Relaxed structures: R-3m La2GeI2(0001) on Fd-3m Ge(111)

3 cells of La2GeI2(0001) on 4 of Ge(111), with [1-100] along [10-1]; the film is strained by +3.2% and +3.2% in the plane and −2.5% along its normal. The learned potential PET-MAD placed the film on the substrate, for up to three pairs of terminations. DFT then relaxed up to 6 Å on each side of the interface, with the rest of the substrate held and the rest of the film rigid, and the same atoms of each slab alone.

The interface (65 Ge, 4 H, 18 I and 18 La atoms), relaxed in r2SCAN+rVV10:
105
Lattice="8.0016 0 0 -4.0008 6.9296 0 0 0 67.2" pbc="T T F"
H 2.011 1.156 6.877
H 6.012 1.156 6.877
H 0.01 4.621 6.877
H 4.011 4.621 6.877
Ge 2.009 1.157 8.418
Ge 6.01 1.157 8.418
Ge 0.009 4.622 8.418
Ge 4.01 4.622 8.418
Ge 0.008 2.312 9.198
Ge 4.009 2.312 9.198
Ge -1.992 5.776 9.198
Ge 2.008 5.776 9.198
Ge 0.007 2.311 11.643
Ge 4.008 2.311 11.643
Ge -1.993 5.775 11.643
Ge 2.008 5.775 11.643
Ge 0.007 0.001 12.465
Ge 4.008 0.001 12.465
Ge -1.993 3.465 12.465
Ge 2.007 3.465 12.465
Ge 0 0 14.914
Ge 4.001 0 14.914
Ge -2 3.465 14.914
Ge 2 3.465 14.914
Ge 2 1.155 15.73
Ge 6.001 1.155 15.73
Ge 0 4.62 15.73
Ge 4.001 4.62 15.73
Ge 2 1.155 18.18
Ge 6.001 1.155 18.18
Ge 0 4.62 18.18
Ge 4.001 4.62 18.18
Ge 0 2.31 18.997
Ge 4.001 2.31 18.997
Ge -2 5.775 18.997
Ge 2 5.775 18.997
Ge 0 2.31 21.447
Ge 4.001 2.31 21.447
Ge -2 5.775 21.447
Ge 2 5.775 21.447
Ge 0 0 22.264
Ge 4.001 0 22.264
Ge -2 3.465 22.264
Ge 2 3.465 22.264
Ge 7.979 0.008 24.727
Ge 1.974 3.475 24.732
Ge 5.994 3.475 24.714
Ge -0.016 6.926 24.715
Ge 1.986 1.159 25.536
Ge 5.958 1.177 25.531
Ge 3.986 4.621 25.537
Ge -0.037 4.637 25.582
Ge 6.241 1.016 27.986
Ge 1.956 1.183 28.043
Ge 3.95 4.637 28.046
Ge 0.243 4.47 28.059
Ge 4.155 2.217 28.317
Ge -1.854 5.686 28.387
Ge 0.008 2.267 29.168
Ge 2.031 5.784 29.152
I -2.338 5.961 31.804
I 5.568 1.405 31.979
I 1.719 3.681 32.051
La 0.306 1.367 33.889
La 0.311 5.994 33.921
La 4.33 3.695 33.954
Ge 2.972 1.365 35.557
Ge -1.008 3.683 35.554
Ge 2.986 6.011 35.556
La 5.65 1.375 37.192
La 1.649 3.684 37.192
La -2.352 5.994 37.192
I 0.313 1.374 39.185
I 4.313 3.684 39.185
I 0.313 5.993 39.185
I 2.985 1.377 42.465
I -1.016 3.687 42.465
I 2.985 5.997 42.465
La 5.65 1.376 44.455
La 1.649 3.686 44.455
La -2.352 5.996 44.455
Ge 0.316 1.377 46.09
Ge 4.317 3.687 46.09
Ge 0.316 5.997 46.09
La 2.982 1.375 47.733
La -1.018 3.684 47.733
La 2.983 5.994 47.733
I 5.647 1.374 49.725
I 1.646 3.684 49.725
I -2.355 5.993 49.725
I 0.317 1.377 53.006
I 4.318 3.687 53.006
I 0.318 5.997 53.006
La 2.982 1.376 54.996
La -1.018 3.686 54.996
La 2.982 5.996 54.996
Ge 5.649 1.382 56.646
Ge 1.649 3.692 56.646
Ge -2.352 6.002 56.646
La 0.314 1.375 58.281
La 4.315 3.685 58.281
La 0.314 5.995 58.281
I 2.977 1.38 60.29
I -1.024 3.69 60.29
I 2.977 6 60.29

The strained slab of R-3m La2GeI2(0001) alone (9 Ge, 18 I and 18 La atoms), relaxed in r2SCAN+rVV10:
45
Lattice="8.0016 0 0 -4.0008 6.9296 0 0 0 43.2" pbc="T T F"
I 5.635 1.384 7.405
I 1.633 3.695 7.405
I -2.369 6.003 7.406
La 0.302 1.38 9.411
La 4.306 3.692 9.412
La 0.304 6.001 9.412
Ge 2.965 1.384 11.048
Ge -1.035 3.694 11.048
Ge 2.965 6.005 11.049
La 5.636 1.386 12.697
La 1.635 3.695 12.697
La -2.366 6.005 12.697
I 0.299 1.385 14.69
I 4.3 3.694 14.69
I 0.299 6.004 14.69
I 2.971 1.388 17.97
I -1.03 3.698 17.97
I 2.971 6.008 17.97
La 5.636 1.387 19.96
La 1.635 3.697 19.96
La -2.366 6.007 19.96
Ge 0.302 1.388 21.595
Ge 4.303 3.698 21.595
Ge 0.302 6.008 21.595
La 2.969 1.386 23.238
La -1.032 3.695 23.238
La 2.969 6.005 23.238
I 5.633 1.385 25.231
I 1.632 3.694 25.231
I -2.369 6.004 25.231
I 0.304 1.388 28.511
I 4.304 3.698 28.511
I 0.304 6.008 28.511
La 2.969 1.387 30.501
La -1.032 3.697 30.501
La 2.969 6.007 30.501
Ge 5.636 1.393 32.151
Ge 1.635 3.703 32.151
Ge -2.366 6.013 32.151
La 0.3 1.386 33.786
La 4.301 3.696 33.786
La 0.3 6.006 33.786
I 2.963 1.391 35.795
I -1.037 3.7 35.795
I 2.963 6.01 35.795
